Relaxed structures from a DFT study of the reaction Si-H + H2O → Si-OH + H2 of one molecule with one Si-H bond in hydrogenated amorphous silicon nitride (SiN:H) with 20% H (modelled as Si44N62H26)

They can include metastable forms, forms that only their symmetry keeps from distorting, and reference structures, such as a clean host or a free molecule. Many lattices were held, and may come from another functional. Learned potentials proposed many of the starting structures, and made any amorphous part.

A cell of the film after the reaction, with the volatile product taken out (26 H, 62 N, 1 O and 44 Si atoms), relaxed in r2SCAN+rVV10:
133
Lattice="11.4759 -0.229 0.0506 -0.2291 11.1888 0.0693 0.0506 0.0698 11.2441" pbc="T T T"
N 1.048 3.917 0.067
Si 1.307 8.405 0.058
N 10.678 1.619 0.221
H 2.943 1.72 0.263
H 9.292 4.87 0.294
Si 6.85 8.437 0.322
N 8.311 9.39 0.318
N 1.156 6.756 0.499
N 5.583 9.618 0.527
H 0.203 9.224 0.597
N 2.844 8.948 0.678
N 9.846 4.166 0.794
N 2.64 1.882 1.221
H 6.192 6.544 1.423
Si 1.554 3.201 1.527
H 5.063 1.088 1.669
N 6.66 7.412 1.665
Si 10.463 1.189 1.835
H 8.635 2.392 1.917
Si 8.817 9.713 2.01
Si 1.279 6.249 2.134
N 4.687 0.322 2.236
Si 5.525 10.101 2.241
O 8.911 1.536 2.285
N 10.31 10.652 2.319
N 2.004 4.667 2.363
Si 9.936 4.855 2.382
Si 2.87 8.969 2.418
Si 2.974 0.734 2.469
N 0.23 2.39 2.473
N 8.334 5.567 2.68
N 11.118 6.125 2.72
N 9.114 8.193 2.746
N 1.849 10.399 2.772
H 4.9 6.274 2.891
Si 7.771 7.161 2.904
N 7.218 10.137 2.86
N 2.248 7.427 2.951
H 2.751 4.632 3.054
N 4.524 8.935 3.065
Si 0.173 10.419 3.422
Si 10.357 7.396 3.637
N 2.488 1.805 3.773
Si 5.185 7.431 3.77
N 9.778 3.982 3.934
Si 0.808 2.019 4.015
H 4.753 0.776 4.221
Si 8.572 5.155 4.311
N 11.219 8.714 4.34
H 7.299 1.641 4.418
N 6.825 7.324 4.398
N 0.399 0.438 4.614
Si 2.588 7.215 4.604
Si 7.46 10.573 4.574
N 6.881 0.819 4.848
N 9.531 6.52 4.878
N 9.257 -0.125 4.969
H 7.447 4.762 5.131
N 4.21 7.059 5.127
H 9.743 10.349 5.08
N 4.418 0.782 5.187
N 0.497 3.235 5.231
H 5.458 4.811 5.179
N 1.794 5.852 5.285
N 2.11 8.693 5.334
Si 3.083 1.719 5.364
Si 10.313 3.555 5.502
N 3.31 3.38 5.782
Si 1.804 4.208 5.801
Si 0.503 8.793 5.862
N 7.027 9.524 5.938
H 2.797 9.052 5.991
Si 5.772 1.096 6.129
N 8.961 2.615 6.068
Si 7.135 7.816 6.1
Si 4.86 3.992 6.248
Si 0.609 0.363 6.342
Si 9.242 0.941 6.317
Si 9.949 6.401 6.516
N 2.073 1.155 6.619
N 6.023 2.756 6.608
Si 4.378 6.78 6.805
N 0.006 7.385 6.767
N 10.356 4.724 6.861
Si 1.434 6.458 6.863
N 8.485 7.141 7.048
Si 7.667 3.267 7.082
H 7.553 4.732 7.097
N 0.391 9.961 7.06
N 10.738 0.834 7.152
N 5.831 7.533 7.324
N 7.995 0.598 7.429
N 5.532 -0.026 7.478
N 1.461 4.753 7.514
N 4.357 5.143 7.454
N 2.839 7.299 7.466
Si 6.838 10.362 7.462
H 2.305 1.428 7.57
H 8.255 7.142 8.042
Si 11.238 4.232 8.323
Si 3.021 4.779 8.514
H 4.381 1.942 8.656
N 8.022 2.896 8.733
Si 0.259 9.705 8.788
Si 10.831 1.019 8.858
Si 6.005 8.132 8.948
N 7.214 9.435 8.879
Si 5.076 0.689 9.002
Si 7.958 1.231 9.05
N 10.973 2.725 9.139
H 3.142 3.436 9.089
Si 2.853 7.633 9.127
N 0.643 0.168 9.285
H 7.705 3.557 9.435
N 10.157 8.945 9.363
H 10.087 7.933 9.5
N 9.337 0.344 9.609
N 4.363 8.381 9.565
N 1.465 8.632 9.562
N 11.233 5.193 9.696
N 2.646 5.96 9.705
H 2.806 11.1 9.811
N 6.529 0.919 9.925
Si 8.758 9.83 9.878
N 3.776 11.046 10.13
H 0.802 0.273 10.291
N 6.805 7.347 10.255
Si 1.175 5.574 10.588
H 6.397 6.473 10.58
H 6.573 0.275 10.72
Si 10.974 3.33 10.849
H 9.994 1.194 10.942
Si 4.158 9.543 10.882

A cell of the film after the reaction, with the volatile product taken out (26 H, 62 N, 1 O and 44 Si atoms), relaxed in r2SCAN+rVV10:
133
Lattice="11.4759 -0.229 0.0506 -0.2291 11.1888 0.0693 0.0506 0.0698 11.2441" pbc="T T T"
N 0.958 3.959 0.075
H 2.99 1.749 0.238
N 10.577 1.55 0.287
Si 6.873 8.437 0.307
N 8.336 9.389 0.305
N 1.17 6.779 0.477
N 5.608 9.623 0.514
H 0.231 9.258 0.579
H 8.846 3.87 0.722
N 2.869 8.956 0.672
N 9.833 4.136 0.782
N 2.651 1.902 1.185
H 6.179 6.564 1.414
Si 1.561 3.219 1.502
H 5.091 1.094 1.65
N 6.675 7.417 1.653
Si 10.447 1.197 1.929
Si 8.841 9.693 1.999
Si 1.308 6.26 2.102
N 4.707 0.331 2.216
Si 5.547 10.104 2.228
N 2.038 4.68 2.324
Si 9.945 4.891 2.327
N 10.315 10.639 2.321
Si 2.991 0.746 2.438
Si 2.888 8.976 2.411
N 0.277 2.381 2.462
O 9.024 1.664 2.596
N 8.338 5.551 2.665
N 11.137 6.12 2.681
N 9.128 8.175 2.736
N 7.249 10.147 2.845
N 1.864 10.41 2.753
H 4.912 6.282 2.882
Si 7.781 7.149 2.89
N 2.263 7.433 2.945
H 2.797 4.643 3.001
N 4.545 8.942 3.058
H 9.131 2.476 3.153
Si 0.188 10.421 3.413
Si 10.38 7.389 3.622
N 2.528 1.809 3.752
Si 5.199 7.436 3.767
N 9.791 3.964 3.905
Si 0.853 2.023 4.003
H 4.771 0.742 4.203
H 7.162 1.595 4.275
Si 8.593 5.145 4.296
N 11.242 8.709 4.324
N 6.842 7.317 4.387
N 0.423 0.449 4.602
Si 2.599 7.217 4.603
Si 7.497 10.554 4.569
N 6.922 0.793 4.851
N 9.565 6.495 4.858
H 7.465 4.752 5.111
N 4.224 7.06 5.122
H 9.761 10.268 5.144
N 9.068 11.003 5.069
N 4.448 0.776 5.171
N 0.532 3.242 5.208
H 5.497 4.826 5.187
Si 3.12 1.721 5.344
N 1.811 5.854 5.286
N 2.134 8.706 5.324
Si 10.349 3.553 5.493
N 3.348 3.381 5.754
Si 1.84 4.208 5.793
Si 0.526 8.796 5.851
N 7.038 9.511 5.93
N 8.988 2.603 6.025
H 2.822 9.059 5.982
Si 5.798 1.084 6.117
Si 7.147 7.806 6.093
Si 4.889 3.993 6.24
Si 0.633 0.38 6.331
Si 9.266 0.932 6.302
Si 9.974 6.395 6.504
N 2.104 1.163 6.599
N 6.05 2.748 6.581
N 0.025 7.39 6.742
N 10.383 4.715 6.845
Si 4.39 6.773 6.802
Si 1.44 6.443 6.877
Si 7.694 3.254 7.046
N 8.505 7.132 7.027
N 0.399 9.975 7.044
N 10.771 0.88 7.144
H 7.588 4.719 7.066
N 5.847 7.524 7.318
N 8.017 0.593 7.414
N 5.556 -0.029 7.47
H 2.335 1.447 7.548
N 1.496 4.724 7.5
N 4.379 5.135 7.451
N 2.85 7.289 7.464
Si 6.86 10.354 7.452
H 8.286 7.139 8.024
Si 11.256 4.277 8.338
Si 3.044 4.776 8.519
H 4.411 1.945 8.64
N 8.045 2.886 8.697
Si 10.843 1.05 8.848
Si 0.282 9.721 8.776
Si 6.024 8.126 8.94
N 7.238 9.431 8.869
Si 5.1 0.691 8.991
Si 7.975 1.229 9.034
H 3.168 3.434 9.101
Si 2.874 7.629 9.126
N 10.955 2.77 9.198
N 0.658 0.195 9.274
H 7.815 3.592 9.386
N 10.188 8.945 9.353
N 11.307 5.415 9.534
H 10.142 7.932 9.5
N 1.501 8.662 9.55
N 9.359 0.341 9.587
N 4.384 8.385 9.555
N 2.68 5.953 9.718
H 2.831 11.095 9.793
N 6.552 0.919 9.918
Si 8.785 9.821 9.861
N 3.799 11.052 10.12
N 6.826 7.348 10.245
H 0.833 0.286 10.278
Si 1.141 5.615 10.539
H 6.441 6.464 10.571
H 6.595 0.264 10.703
Si 10.92 3.218 10.939
Si 4.181 9.546 10.87
H 9.996 1.043 10.957
Si 1.38 8.498 11.287

A cell of the film with the gas or its products, at a minimum along the reaction's path (28 H, 62 N, 1 O and 44 Si atoms), relaxed in r2SCAN+rVV10:
135
Lattice="11.0636 -0.2972 -0.3035 -0.2843 11.68 0.162 -0.305 0.1654 11.3436" pbc="T T T"
N 9.331 0.918 0.237
Si 2.902 8.091 0.432
N 4.587 8.712 0.444
N 6.485 4.763 0.606
N 1.021 0.406 0.782
N 1.317 5.261 0.758
N 6.455 0.111 0.87
Si 4.858 1.009 0.976
N 10.384 3.417 1.081
Si 0.954 3.635 1.069
H 9.893 4.301 1.097
H 3.846 5.319 1.117
Si 1.722 10.704 1.078
Si 6.79 3.096 1.177
H 4.044 4.607 1.216
H 5.901 5.304 1.244
Si 10.487 8.139 1.289
Si 9.583 2.022 1.548
H 9.139 8.686 1.492
N 3.327 11.518 1.527
H 7.062 9.118 1.73
H 8.973 10.587 1.905
N 2.338 7.435 2.039
N 5.506 2.288 2.099
N 0.548 9.681 2.059
N 1.96 2.747 2.206
N 8.169 2.73 2.204
Si 1.099 6.185 2.208
N 10.605 6.659 2.158
Si 4.927 8.767 2.169
Si 1.207 1.174 2.371
H 7.808 5.34 2.477
N 6.443 9.422 2.497
Si 6.784 11.121 2.542
H 4.969 7.351 2.646
N 8.448 11.134 2.587
N 10.701 1.223 2.653
H 4.008 5.256 3.237
N 3.694 9.49 3.24
Si 3.264 11.197 3.209
N 8.38 5.21 3.316
H 7.812 8.204 3.333
Si 9.483 6.502 3.51
N 1.589 11.55 3.549
Si 9.82 0.103 3.564
Si 2.37 3.724 3.57
O 3.873 4.392 3.646
N 1.226 5.049 3.561
Si 2.626 8.169 3.632
Si 0.591 10.142 3.702
N 6.73 0.26 3.849
Si 5.812 1.753 3.758
Si 8.457 3.545 3.776
N 8.663 7.956 3.848
N 4.26 0.761 3.892
N 10.284 10.343 4.218
H 3.262 7.151 4.494
N 1.23 8.757 4.505
N 7.191 2.804 4.657
N 10.006 3.462 4.668
N 10.529 6.233 4.838
N 2.308 2.695 4.948
Si 9.127 9.225 4.884
N 9.21 0.785 5.018
Si 0.194 5.009 4.999
Si 3.551 1.515 5.196
Si 7.665 -0.002 5.301
H 4.823 3.465 5.266
H 6.894 9.42 5.317
N 4.997 2.467 5.435
N 7.721 9.993 5.49
Si 0.294 7.914 5.73
Si 9.954 2.148 5.829
N 10.12 8.599 6.128
Si 6.58 2.363 6.228
N 1.254 4.834 6.363
Si 1.813 3.234 6.519
H -0.104 11.547 6.546
N 3.287 0.609 6.619
N 6.84 0.635 6.718
H 2.543 11.381 6.772
H 8.995 2.445 6.924
H 1.804 9.986 6.917
N 0.439 2.291 6.964
N 1.37 7.506 6.952
H 6.771 3.31 7.329
N 3.249 3.168 7.535
N -0.256 11.424 7.548
Si 1.557 5.972 7.613
Si 10.15 9.562 7.555
H 7.856 9.171 7.712
Si 1.691 8.89 7.89
Si 3.512 1.494 8.052
N 3.261 5.978 8.094
Si 0.533 1.141 8.262
N 8.601 9.515 8.31
H 4.721 9.732 8.3
Si 6.31 0.059 8.391
Si 3.674 4.423 8.648
N 5.145 1.376 8.716
N 3.166 8.711 8.703
H 9.5 1.082 8.834
N 0.304 9.167 8.862
N 5.42 10.093 8.953
N 2.112 1.324 9.094
N 0.648 5.762 9.091
H -0.213 6.305 9.118
N 10.456 1.112 9.202
N 5.251 4.242 9.326
Si 3.64 7.161 9.29
H 3.143 9.424 9.445
N 7.59 0.023 9.593
H 7.451 5.674 9.777
Si 8.215 10.154 9.843
N 5.283 7.142 9.855
Si 5.322 2.609 9.969
N 2.63 4.213 9.979
Si 6.057 5.531 10.242
H 0.132 2.941 10.314
Si 2.365 2.542 10.38
Si 5.528 8.874 10.376
Si 1.656 5.548 10.505
Si 0.025 9.412 10.495
N 9.829 10.355 10.522
N 2.605 6.969 10.661
Si 10.399 0.357 10.779
H 10.537 6.837 10.82
N 7.173 9.128 10.816
N 6.72 2.493 10.936
N 3.963 2.14 11
N 10.346 7.817 10.991
Si 7.385 0.892 11.089
N 0.836 2.866 11.056
H 7.671 8.308 11.164
N 1.634 9.674 11.206

A cell of the film after the reaction, with the volatile product taken out (26 H, 62 N, 1 O and 44 Si atoms), relaxed in r2SCAN+rVV10:
133
Lattice="11.0636 -0.2972 -0.3035 -0.2843 11.68 0.162 -0.305 0.1654 11.3436" pbc="T T T"
N 9.338 0.929 0.225
Si 2.914 8.091 0.438
N 4.593 8.72 0.452
N 6.263 4.729 0.668
N 1.024 0.404 0.774
N 1.373 5.245 0.781
N 6.463 0.096 0.859
Si 4.862 0.986 0.972
N 10.389 3.429 1.059
Si 0.962 3.627 1.057
H 9.919 4.321 1.142
Si 1.725 10.701 1.076
Si 6.749 3.091 1.192
H 5.462 5.048 1.222
Si 10.497 8.13 1.287
Si 9.58 2.038 1.533
H 9.147 8.673 1.486
N 3.328 11.507 1.533
H 7.064 9.105 1.725
H 8.984 10.584 1.887
N 2.341 7.448 2.043
N 5.501 2.247 2.108
N 0.552 9.68 2.06
N 1.954 2.727 2.19
N 8.165 2.754 2.187
Si 1.122 6.185 2.214
N 10.617 6.647 2.154
Si 4.933 8.762 2.177
Si 1.198 1.168 2.365
N 6.453 9.411 2.498
Si 6.793 11.109 2.531
N 10.693 1.229 2.643
H 7.689 5.392 2.593
N 8.457 11.126 2.571
H 4.963 7.35 2.655
Si 3.264 11.195 3.217
O 3.864 4.459 3.281
N 8.367 5.222 3.341
H 7.825 8.21 3.322
N 3.703 9.492 3.254
Si 2.393 3.74 3.507
H 3.871 5.404 3.5
Si 9.488 6.5 3.507
Si 9.82 0.102 3.551
N 1.243 5.056 3.571
Si 2.629 8.177 3.631
N 1.588 11.555 3.551
Si 0.594 10.142 3.703
N 6.742 0.243 3.844
Si 5.822 1.731 3.757
Si 8.459 3.551 3.768
N 8.675 7.959 3.838
N 4.27 0.745 3.909
N 10.287 10.344 4.215
H 3.263 7.15 4.492
N 1.236 8.759 4.509
N 7.204 2.791 4.648
N 10.015 3.463 4.652
N 10.536 6.234 4.835
N 2.363 2.756 4.924
Si 9.134 9.224 4.88
N 9.216 0.782 5.009
Si 0.203 5.011 4.998
Si 3.562 1.534 5.189
Si 7.675 -0.009 5.298
H 4.854 3.474 5.272
H 6.9 9.417 5.308
N 5.014 2.474 5.428
N 7.728 9.986 5.489
Si 0.298 7.913 5.732
Si 9.97 2.146 5.81
N 10.125 8.6 6.126
Si 6.6 2.359 6.223
N 1.253 4.843 6.37
Si 1.831 3.25 6.503
H -0.094 11.542 6.533
N 3.278 0.634 6.609
N 6.848 0.632 6.712
H 2.559 11.394 6.756
N 0.464 2.286 6.931
H 9.019 2.444 6.913
H 1.815 9.989 6.914
N 1.371 7.507 6.958
H 6.791 3.31 7.32
N 3.259 3.181 7.53
N -0.25 11.428 7.535
Si 1.558 5.975 7.625
Si 10.154 9.567 7.551
H 7.861 9.18 7.706
Si 1.694 8.895 7.89
Si 3.52 1.507 8.046
N 3.263 5.981 8.1
Si 0.546 1.145 8.245
N 8.605 9.521 8.306
H 4.719 9.738 8.307
Si 6.314 0.062 8.39
N 5.155 1.386 8.706
Si 3.688 4.427 8.651
N 3.166 8.716 8.708
H 9.51 1.072 8.816
N 0.308 9.177 8.86
N 5.421 10.099 8.957
N 2.12 1.332 9.085
N 0.671 5.752 9.112
H -0.222 6.24 9.145
N 10.465 1.111 9.184
N 5.268 4.248 9.32
Si 3.645 7.168 9.292
H 3.139 9.426 9.452
N 7.596 0.029 9.589
Si 8.219 10.158 9.84
N 5.284 7.148 9.859
Si 5.33 2.614 9.97
N 2.667 4.21 10
H 7.435 5.65 9.999
H 0.141 2.944 10.291
Si 5.999 5.53 10.321
Si 2.378 2.538 10.382
Si 5.531 8.879 10.384
Si 1.692 5.541 10.524
Si 0.03 9.415 10.493
N 9.832 10.357 10.518
N 2.629 6.966 10.673
Si 10.406 0.362 10.768
H 10.555 6.838 10.809
N 7.179 9.132 10.814
N 6.721 2.499 10.947
N 3.972 2.119 10.996
N 0.84 2.868 11.037
N 10.358 7.815 10.988
Si 7.391 0.897 11.086
H 7.676 8.308 11.157
N 1.64 9.672 11.205

A cell of the film after the reaction, with the volatile product taken out (26 H, 62 N, 1 O and 44 Si atoms), relaxed in r2SCAN+rVV10:
133
Lattice="11.0636 -0.2972 -0.3035 -0.2843 11.68 0.162 -0.305 0.1654 11.3436" pbc="T T T"
N 9.337 0.931 0.237
Si 2.916 8.091 0.453
N 4.595 8.727 0.458
N 6.306 4.75 0.663
N 1.019 0.397 0.781
N 1.382 5.236 0.797
N 6.457 0.133 0.895
Si 4.852 0.996 0.985
N 10.379 3.433 1.068
Si 0.95 3.621 1.063
Si 1.721 10.696 1.088
Si 6.774 3.112 1.192
H 9.917 4.327 1.174
H 5.588 5.175 1.257
Si 10.507 8.115 1.302
Si 9.581 2.036 1.547
H 9.152 8.65 1.501
N 3.326 11.516 1.543
H 7.07 9.107 1.744
H 8.977 10.57 1.904
N 5.487 2.308 2.133
N 2.347 7.46 2.053
N 0.548 9.678 2.071
N 1.92 2.705 2.191
N 8.163 2.746 2.204
Si 1.157 6.179 2.233
N 10.639 6.633 2.169
Si 4.932 8.759 2.188
Si 1.182 1.154 2.372
N 6.449 9.417 2.507
H 7.697 5.396 2.615
Si 6.79 11.109 2.55
N 8.452 11.121 2.583
N 10.683 1.22 2.656
H 4.427 3.64 2.653
H 4.958 7.351 2.66
O 3.891 4.301 3.175
Si 3.264 11.2 3.226
H 7.831 8.19 3.334
N 3.706 9.501 3.263
N 8.381 5.215 3.354
Si 2.403 3.714 3.502
Si 9.506 6.493 3.518
Si 9.816 0.092 3.565
N 1.288 5.052 3.591
N 1.586 11.552 3.56
Si 2.649 8.169 3.653
Si 0.598 10.135 3.714
Si 5.837 1.732 3.789
Si 8.472 3.548 3.785
N 8.683 7.947 3.85
N 6.744 0.246 3.861
N 4.27 0.764 3.909
N 10.287 10.337 4.224
H 3.281 7.152 4.513
N 1.243 8.758 4.521
N 7.215 2.791 4.668
N 10.031 3.459 4.657
N 10.553 6.226 4.845
N 2.36 2.754 4.942
Si 9.136 9.215 4.891
N 9.218 0.778 5.023
Si 0.228 5.007 5.006
Si 3.565 1.54 5.202
Si 7.68 -0.013 5.317
H 4.866 3.479 5.288
H 6.899 9.414 5.317
N 5.024 2.477 5.442
N 7.729 9.982 5.497
Si 0.307 7.911 5.743
Si 9.978 2.144 5.819
N 10.126 8.593 6.138
Si 6.61 2.36 6.245
N 1.254 4.839 6.393
Si 1.833 3.248 6.517
H -0.087 11.534 6.54
N 3.292 0.631 6.619
N 6.853 0.633 6.731
H 2.575 11.39 6.763
N 0.466 2.282 6.946
H 9.023 2.45 6.918
H 1.818 9.99 6.93
N 1.373 7.508 6.975
H 6.796 3.312 7.342
N 3.262 3.177 7.543
N -0.248 11.422 7.541
Si 1.558 5.975 7.642
Si 10.153 9.563 7.561
H 7.857 9.182 7.717
Si 1.694 8.895 7.905
Si 3.521 1.504 8.058
N 3.263 5.981 8.117
Si 0.546 1.137 8.254
N 8.602 9.527 8.316
H 4.718 9.739 8.319
Si 6.312 0.061 8.408
N 5.154 1.387 8.725
Si 3.685 4.427 8.662
N 3.165 8.717 8.725
H 9.507 1.046 8.813
N 0.306 9.176 8.873
N 5.42 10.1 8.968
N 2.121 1.327 9.096
N 0.671 5.755 9.13
N 10.459 1.1 9.188
H -0.219 6.247 9.164
N 5.265 4.251 9.332
Si 3.645 7.168 9.306
H 3.135 9.425 9.472
N 7.588 0.029 9.611
N 5.287 7.151 9.866
Si 8.217 10.157 9.854
Si 5.326 2.62 9.982
N 2.66 4.206 10.007
H 7.442 5.657 9.953
H 0.14 2.977 10.282
Si 6.014 5.54 10.307
Si 2.367 2.536 10.39
Si 5.527 8.882 10.398
Si 1.695 5.542 10.54
Si 0.029 9.414 10.507
N 9.828 10.354 10.533
N 2.633 6.965 10.689
Si 10.403 0.361 10.775
H 10.567 6.834 10.82
N 7.175 9.135 10.828
N 3.967 2.131 11.014
N 6.72 2.509 10.958
N 0.822 2.864 11.037
N 10.361 7.809 10.999
Si 7.39 0.905 11.103
H 7.673 8.316 11.182
N 1.64 9.673 11.215

A cell of the film with the gas or its products, at a minimum along the reaction's path (28 H, 62 N, 1 O and 44 Si atoms), relaxed in r2SCAN+rVV10:
135
Lattice="11.0568 -0.1076 -0.2274 -0.1073 10.9765 0.3192 -0.229 0.3193 11.3428" pbc="T T T"
Si 3.032 9.102 0.361
H 2.934 6.758 0.498
N 1.822 1.228 0.568
N 5.553 1.519 0.777
N 3.578 7.496 0.799
N 4.357 10.068 0.805
N 8.628 0.898 1.044
Si 4.728 3.002 0.994
N 6.086 4.11 1.029
N 8.874 4.012 1.069
Si 0.723 10.86 1.224
H 1.281 4.475 1.255
N 0.767 3.612 1.443
N 1.792 9.526 1.491
Si 6.973 0.966 1.595
Si 1.919 2.374 1.822
H 10.115 8.835 1.874
Si 10.342 3.933 1.953
N 3.408 3.208 2.058
Si 7.452 3.726 2.081
N 10.73 8.063 2.112
N 10.974 0.161 2.152
H 6.59 6.461 2.308
H 5.082 5.246 2.37
N 6.569 10.348 2.351
Si 9.55 1.063 2.529
Si 3.857 7.179 2.527
Si 4.912 10.003 2.479
H 7.313 9.693 2.553
N 7.067 2.143 2.85
N 10.665 5.378 2.782
Si 1.277 8.6 2.82
N 4.286 5.573 2.927
N 9.924 2.695 3.097
N 2.278 7.264 3.113
Si 10.147 6.946 3.211
N 4.885 8.418 3.228
N 4.464 0.238 3.25
N 1.965 1.505 3.324
Si 3.441 4.196 3.51
N 7.839 4.597 3.517
Si 7.238 6.185 3.604
N 8.556 7.304 3.685
Si 0.942 0.212 3.781
N 8.776 0.377 3.948
Si 3.494 1.403 4.064
H 2.234 6.993 4.09
Si 9.112 3.616 4.343
N 1.276 9.522 4.296
H 5.032 11.022 4.333
Si 7.398 1.428 4.434
N 1.968 4.546 4.391
N 4.248 2.995 4.53
Si 0.455 5.347 4.518
Si 5.639 8.247 4.841
N 6.135 6.6 4.936
N 0.242 7.04 4.886
H 1.976 3.922 5.215
N 10.271 4.491 5.253
Si 8.543 7.971 5.285
N 0.318 0.463 5.408
N 8.184 2.62 5.366
N 7.141 9.001 5.396
N 6.165 0.617 5.548
N 9.912 8.978 5.509
N 3.144 0.656 5.584
Si 0.515 8.592 5.627
Si 9.647 10.685 5.553
H 3.609 8.935 5.777
Si 4.732 3.712 6.061
H 3.833 4.867 6.132
N 4.59 8.834 6.051
N 8.416 6.522 6.274
Si 4.59 0.889 6.526
N 6.303 4.356 6.462
Si 6.741 6.059 6.503
Si 9.655 5.369 6.606
Si 7.039 10.272 6.561
Si 1.609 10.979 6.71
Si 7.594 3.28 6.827
N 8.637 10.857 6.925
O 1.482 3.595 7.071
N 1.443 9.183 7.101
N 4.473 2.459 7.258
H 1.386 2.634 7.251
H 2.248 3.829 7.619
N 8.772 4.264 7.569
H 0.707 5.467 7.652
N -0.092 6.1 7.717
N 7.375 1.93 7.84
Si 4.754 9.187 7.753
N 1.643 0.807 7.926
Si 8.819 0.943 7.926
H 10.079 1.724 7.887
H 3.919 5.526 7.86
N 6.227 6.785 8.036
N 6.431 9.707 8.058
N 4.05 10.716 8.066
H 9.374 3.738 8.198
H 0.731 0.78 8.385
N 3.717 8.027 8.539
H 9.236 8.333 8.624
Si 4.587 6.55 8.662
Si 2.021 8.548 8.744
Si 4.17 2.849 8.931
H 3.091 3.848 9.035
N 9.08 7.403 9.019
Si 10.54 6.488 9.074
Si 2.847 11.188 9.2
Si 6.838 2.238 9.433
Si 7.417 7.107 9.385
N 5.64 3.465 9.597
N 0.91 7.536 9.658
Si 7 10.191 9.671
N 3.644 1.437 9.842
N 8.566 11.109 9.781
N 6.252 0.601 10.002
N 2.338 9.777 10.037
N 8.233 2.859 10.212
N 10.185 5.169 10.167
N 7.413 5.609 10.286
N 4.683 6.008 10.279
N 6.9 8.569 10.307
H -0.073 4.692 10.644
H 0.843 7.953 10.59
Si 8.67 4.506 10.704
Si 5.897 4.88 10.654
Si 8.976 1.386 10.767
H 10.404 1.719 10.764
Si 4.818 0.744 10.934
H 2.011 1.737 11.001
H 4.442 6.717 10.987
H 3.772 3.62 11.097
H 7.011 8.435 11.314
H 10.622 10.604 11.296

A cell of the film with the gas or its products, at a minimum along the reaction's path (28 H, 62 N, 1 O and 44 Si atoms), relaxed in r2SCAN+rVV10:
135
Lattice="11.0568 -0.1076 -0.2274 -0.1073 10.9765 0.3192 -0.229 0.3193 11.3428" pbc="T T T"
Si 3.034 9.067 0.303
H 2.946 6.721 0.447
N 1.827 1.194 0.505
N 5.551 1.488 0.717
N 4.357 10.034 0.748
N 3.579 7.467 0.754
Si 4.722 2.968 0.935
N 8.623 0.876 0.987
N 8.862 3.99 1.02
N 6.077 4.08 0.971
H 1.237 4.368 1.06
Si 0.723 10.832 1.158
N 0.736 3.548 1.401
N 1.785 9.491 1.425
Si 6.968 0.939 1.539
Si 1.909 2.336 1.764
H 10.119 8.796 1.814
Si 10.331 3.9 1.902
N 3.398 3.176 1.994
Si 7.444 3.699 2.032
N 10.975 0.133 2.089
N 10.733 8.023 2.056
H 5.081 5.216 2.324
H 6.595 6.416 2.256
N 6.572 10.316 2.291
Si 4.917 9.965 2.417
Si 9.549 1.03 2.469
Si 3.856 7.147 2.475
H 7.32 9.665 2.491
N 10.651 5.343 2.742
N 7.059 2.114 2.797
Si 1.278 8.569 2.758
N 4.283 5.542 2.88
N 9.921 2.66 3.045
N 2.278 7.233 3.072
N 4.467 0.202 3.183
Si 10.144 6.916 3.159
N 4.89 8.383 3.173
N 1.964 1.477 3.27
Si 3.447 4.157 3.444
N 7.849 4.564 3.474
Si 7.243 6.151 3.554
N 8.556 7.277 3.628
Si 0.94 0.181 3.722
N 8.775 0.344 3.888
Si 3.498 1.364 3.997
H 2.253 7.011 4.063
N 1.272 9.491 4.233
Si 9.123 3.576 4.296
N 1.959 4.486 4.335
H 5.036 10.99 4.267
Si 7.398 1.394 4.377
N 4.249 2.958 4.462
Si 0.458 5.32 4.462
N 0.241 7.006 4.845
Si 5.643 8.213 4.786
N 6.141 6.568 4.881
H 1.895 3.703 4.993
N 10.314 4.423 5.222
Si 8.548 7.936 5.231
N 0.314 0.438 5.347
N 8.187 2.584 5.314
N 7.146 8.963 5.346
N 3.146 0.616 5.511
N 6.167 0.576 5.482
N 9.913 8.949 5.453
Si 9.645 10.657 5.497
Si 0.518 8.575 5.572
H 3.613 8.918 5.711
Si 4.725 3.67 6.004
N 4.59 8.802 5.99
H 3.804 4.805 6.086
N 8.431 6.475 6.209
N 6.297 4.325 6.399
Si 6.746 6.025 6.448
Si 4.591 0.841 6.457
Si 7.039 10.237 6.504
Si 9.671 5.324 6.555
Si 1.606 10.978 6.658
Si 7.586 3.251 6.768
N 8.634 10.83 6.869
N 1.44 9.17 7.041
N 4.49 2.403 7.182
N 8.768 4.233 7.512
H 0.83 5.624 7.58
N -0.089 6.048 7.689
Si 4.746 9.15 7.694
H 10.065 1.702 7.838
N 7.364 1.906 7.783
H 3.962 5.503 7.751
N 1.664 0.8 7.869
Si 8.806 0.916 7.872
N 6.231 6.769 7.972
N 6.424 9.68 8
N 4.039 10.676 8.001
H 9.339 3.713 8.172
H 0.745 0.882 8.303
H 2.03 3.259 8.41
N 3.702 7.992 8.473
Si 4.583 6.518 8.584
H 9.222 8.303 8.575
Si 2.012 8.532 8.681
Si 4.101 2.804 8.831
O 2.763 3.762 8.805
Si 10.521 6.468 9.032
N 9.059 7.369 8.959
Si 2.842 11.151 9.143
Si 7.397 7.081 9.329
Si 6.787 2.223 9.362
N 5.564 3.45 9.51
N 0.859 7.566 9.591
Si 6.989 10.166 9.611
N 8.554 11.083 9.724
N 3.642 1.393 9.785
N 6.24 0.577 9.938
N 2.341 9.742 9.983
N 10.16 5.141 10.118
N 8.175 2.842 10.164
N 7.389 5.579 10.227
N 4.679 5.997 10.21
N 6.888 8.545 10.251
H -0.104 4.633 10.538
H 0.77 8.023 10.502
Si 5.868 4.852 10.59
Si 8.945 1.37 10.703
H 10.373 1.714 10.681
Si 8.641 4.481 10.656
Si 4.813 0.711 10.875
H 2.359 5.147 10.865
H 1.777 5.617 10.873
H 4.44 6.712 10.911
H 2.068 1.678 10.956
H 3.768 3.585 11.043
H 10.614 10.59 11.23
H 6.989 8.413 11.259
